Relaxed structures: Mg3MoN3

In Mg3MoN3, one N atom in 12 (site 2 of 2) was replaced by C or Ge. All runs used one cell of 28 atoms, in which the atoms and the lattice relaxed.

Mg3MoN3 (Cmcm), relaxed in PBEsol (our DFT code):
{"group": "Cmcm", "cell": {"a": 8.35, "b": 8.693, "c": 4.439}, "sites": [["Mg", "4c", 0, 0.11, 0.75], ["Mg", "8g", 0.2452, 0.3741, 0.75], ["Mo", "4c", 0, 0.3613, 0.25], ["N", "4c", 0, 0.139, 0.25], ["N", "8g", 0.2312, 0.3801, 0.25]]}

Mg3MoN3 (Cmcm), relaxed in N12 (VASP):
{"group": "Cmcm", "cell": {"a": 8.267, "b": 8.607, "c": 4.417}, "sites": [["Mg", "4c", 0, 0.1106, 0.75], ["Mg", "8g", 0.2451, 0.374, 0.75], ["Mo", "4c", 0, 0.362, 0.25], ["N", "4c", 0, 0.1384, 0.25], ["N", "8g", 0.2326, 0.3799, 0.25]]}

Mg3MoN3 (Cmcm), relaxed in HSE06 (our DFT code):
{"group": "Cmcm", "cell": {"a": 8.357, "b": 8.684, "c": 4.439}, "sites": [["Mg", "4c", 0, 0.1089, 0.75], ["Mg", "8g", 0.2465, 0.3744, 0.75], ["Mo", "4c", 0, 0.3613, 0.25], ["N", "4c", 0, 0.1396, 0.25], ["N", "8g", 0.2299, 0.3797, 0.25]]}

C substituting for N (site 2 of 2) in Mg3MoN3 (Cmcm), 1 in 12, relaxed in r2SCAN (our DFT code) (doubtful: the cells may differ in a second way, such as a distortion that only some of them made, so their differences needn't come from the stated change):
28
Lattice="3.9001 -5.0233 4.4929 3.914 5.031 4.4929 -3.9001 5.0233 4.4929" pbc="T T T"
N 0.109 1.192 1.118
Mg 2.132 -1.263 3.37
N 2.275 0.85 3.37
Mg 0.095 1.023 3.37
Mg -1.789 3.757 3.37
Mo 3.991 -1.903 5.633
N 2.21 -1.289 5.612
Mg 2.223 0.832 5.606
N 0.109 1.192 5.621
Mo 0.091 3.12 5.599
N -1.69 3.734 5.62
Mg 3.841 3.995 5.632
N 1.664 4.099 5.594
Mg -1.677 5.855 5.626
Mg 5.595 -0.798 7.863
N 2.25 0.912 7.863
Mg 0.085 1.053 7.863
N 5.646 1.329 7.863
Mo 3.821 1.887 7.863
N 3.815 3.816 7.863
Mg 1.682 4.18 7.863
C 1.658 6.377 7.863
Mo -0.104 6.993 7.863
Mg 5.677 1.245 10.092
Mg 3.841 3.995 10.093
N 1.664 4.099 10.131
Mg 1.777 6.269 10.126
N 3.805 3.881 12.356

C substituting for N (site 2 of 2) in Mg3MoN3 (Cmcm), 1 in 12, relaxed in PBEsol (our DFT code) (doubtful: the cells may differ in a second way, such as a distortion that only some of them made, so their differences needn't come from the stated change):
28
Lattice="3.888 -4.9863 4.5144 3.8989 4.9916 4.5144 -3.888 4.9863 4.5144" pbc="T T T"
N 0.109 1.185 1.122
Mg 2.144 -1.253 3.386
N 2.252 0.856 3.386
Mg 0.085 1.022 3.386
Mg -1.768 3.726 3.386
N 2.195 -1.272 5.637
Mg 2.236 0.854 5.631
N 0.109 1.185 5.649
Mo 0.08 3.09 5.631
N -1.693 3.714 5.649
Mg 3.834 3.957 5.65
N 1.662 4.057 5.624
Mg 1.749 6.22 5.635
Mo 3.968 -1.896 5.654
Mg -1.652 5.84 5.655
Mg 5.558 -0.825 7.9
N 2.24 0.912 7.9
Mg 0.079 1.047 7.9
N 5.629 1.306 7.9
Mo 3.82 1.879 7.9
N 3.799 3.781 7.9
Mg 1.657 4.128 7.9
C 1.67 6.327 7.9
Mo -0.101 6.939 7.9
Mg 3.834 3.957 10.15
N 1.662 4.057 10.177
Mg 1.749 6.22 10.166
N 3.79 3.855 12.414

C substituting for N (site 2 of 2) in Mg3MoN3 (Cmcm), 1 in 12, relaxed in N12 (VASP) (doubtful: the cells may differ in a second way, such as a distortion that only some of them made, so their differences needn't come from the stated change):
28
Lattice="3.8547 -4.927 4.5013 3.8622 4.9297 4.5013 -3.8547 4.927 4.5013" pbc="T T T"
N 0.109 1.166 1.121
Mg 2.134 -1.244 3.376
N 2.226 0.84 3.376
Mg 0.088 1.015 3.376
Mg -1.747 3.684 3.376
Mo 3.934 -1.87 5.642
N 2.169 -1.258 5.62
Mg 2.217 0.843 5.61
N 0.109 1.166 5.631
Mo 0.08 3.057 5.611
N -1.686 3.669 5.634
Mg 3.798 3.898 5.635
N 1.655 4.009 5.606
Mg -1.637 5.77 5.643
Mg 1.716 6.149 5.616
Mg 5.51 -0.814 7.877
N 2.205 0.901 7.877
Mg 0.076 1.044 7.877
N 5.588 1.291 7.877
Mo 3.78 1.847 7.877
N 3.761 3.735 7.877
Mg 1.638 4.075 7.877
C 1.668 6.25 7.877
Mo -0.098 6.851 7.877
Mg 3.798 3.898 10.119
N 1.655 4.009 10.149
Mg 1.716 6.149 10.138
N 3.755 3.811 12.379

Ge substituting for N (site 2 of 2) in Mg3MoN3 (Cmcm), 1 in 12, relaxed in r2SCAN (our DFT code) (doubtful: the cells may differ in a second way, such as a distortion that only some of them made, so their differences needn't come from the stated change):
28
Lattice="4.0998 -5.0977 4.5687 3.9644 4.9665 4.5687 -4.0998 5.0977 4.5687" pbc="T T T"
N -0.049 1.161 1.091
Mg 2.407 -0.972 3.427
Mg 0.173 0.906 3.427
N 2.175 1.126 3.427
Mg 1.715 5.802 5.52
N 2.39 -0.975 5.725
Mg 2.174 1.173 5.742
Mo -0.138 3.092 5.667
N 1.672 3.684 5.67
Mg 4.081 3.913 5.735
N -1.709 4.123 5.697
Mg -1.926 6.271 5.68
Mo 3.962 -2.006 5.754
N -0.049 1.161 5.763
Mg 5.727 -1.216 7.995
Mg 2.222 -0.968 7.995
N 5.73 0.906 7.995
Mg -0.064 1.098 7.995
N 2.234 1.283 7.995
Mo 4.055 1.803 7.995
Mg 1.796 3.609 7.995
N 4.132 3.711 7.995
Ge 1.735 6.293 7.995
Mo -0.353 7.203 7.995
N 1.672 3.684 10.32
Mg 4.081 3.913 10.256
Mg 1.715 5.802 10.471
N 3.941 3.95 12.564

Ge substituting for N (site 2 of 2) in Mg3MoN3 (Cmcm), 1 in 12, relaxed in PBEsol (our DFT code) (doubtful: the cells may differ in a second way, such as a distortion that only some of them made, so their differences needn't come from the stated change):
28
Lattice="4.077 -5.0752 4.579 3.9424 4.9446 4.579 -4.077 5.0752 4.579" pbc="T T T"
N -0.041 1.15 1.109
Mg 2.412 -1.054 3.434
Mg 0.23 0.88 3.434
N 2.221 1.046 3.434
Mg 1.642 5.822 5.539
N 2.367 -0.995 5.749
Mg 2.192 1.148 5.744
Mo -0.132 3.061 5.655
N 1.656 3.696 5.686
Mg 4.026 3.891 5.735
N -1.71 4.08 5.699
Mg -1.885 6.223 5.703
Mo 3.945 -2.014 5.793
N -0.041 1.15 5.76
Mg 5.707 -1.181 8.013
Mg 2.205 -0.939 8.013
N 5.709 0.945 8.013
Mg -0.068 1.107 8.013
N 2.193 1.273 8.013
Mo 4.007 1.805 8.013
Mg 1.752 3.616 8.013
N 4.099 3.685 8.013
Ge 1.815 6.339 8.013
Mo -0.326 7.153 8.013
N 1.656 3.696 10.34
Mg 4.026 3.891 10.292
Mg 1.642 5.822 10.488
N 3.894 3.928 12.592

Ge substituting for N (site 2 of 2) in Mg3MoN3 (Cmcm), 1 in 12, relaxed in N12 (VASP) (doubtful: the cells may differ in a second way, such as a distortion that only some of them made, so their differences needn't come from the stated change):
28
Lattice="4.0428 -5.119 4.4905 3.8577 4.9457 4.4905 -4.0428 5.119 4.4905" pbc="T T T"
N -0.051 1.092 1.069
Mg 2.457 -1.047 3.368
Mg 0.31 0.768 3.368
N 2.26 1.022 3.368
Mo -0.243 3.005 5.485
Mg 1.483 5.739 5.501
Mg 2.139 1.205 5.629
N 1.56 3.654 5.595
Mg 3.964 3.88 5.616
N -1.68 4.183 5.565
Mo 3.8 -2.114 5.741
N 2.363 -0.936 5.661
N -0.051 1.092 5.667
Mg 5.626 -1.273 7.858
Mg 2.162 -0.788 7.858
N 5.549 0.817 7.858
Mg -0.146 1.115 7.858
N 2.145 1.324 7.858
Mo 3.952 1.8 7.858
Mg 1.691 3.654 7.858
N 4.074 3.672 7.858
Ge 2.01 6.67 7.858
Mo -0.279 7.193 7.858
Mg 2.139 1.205 10.088
N 1.56 3.654 10.122
Mg 3.964 3.88 10.101
Mg 1.483 5.739 10.216
N 3.81 3.912 12.349

Ge substituting for N (site 2 of 2) in Mg3MoN3 (Cmcm), 1 in 12, relaxed in HSE06 (our DFT code) (doubtful: the cells may differ in a second way, such as a distortion that only some of them made, so their differences needn't come from the stated change):
28
Lattice="4.0765 -5.0463 4.6166 3.9511 4.9237 4.6166 -4.0765 5.0463 4.6166" pbc="T T T"
N 0.04 1.217 1.138
Mg 2.272 -1.201 3.462
Mg 0.217 0.893 3.462
N 2.238 0.954 3.462
Mo -0.038 3.072 5.705
N 1.653 3.823 5.698
Mg -1.802 6.033 5.743
Mo 4.038 -1.974 5.836
N 2.367 -1.132 5.767
Mg 2.275 0.987 5.799
N 0.04 1.217 5.787
N -1.71 3.914 5.774
Mg 3.96 3.866 5.847
Mg 2.16 -1.045 8.079
Mg 5.75 -0.981 8.079
Mg -0.019 1.096 8.079
N 2.164 1.193 8.079
N 5.831 1.158 8.079
Mo 3.963 1.724 8.079
Mg 1.809 3.575 8.079
N 4.017 3.708 8.079
Ge 1.717 6.192 8.079
Mo -0.37 7.092 8.079
Mg 5.715 0.934 10.17
Mg 3.96 3.866 10.311
N 1.653 3.823 10.46
Mg 1.638 5.98 10.604
N 3.854 3.903 12.696
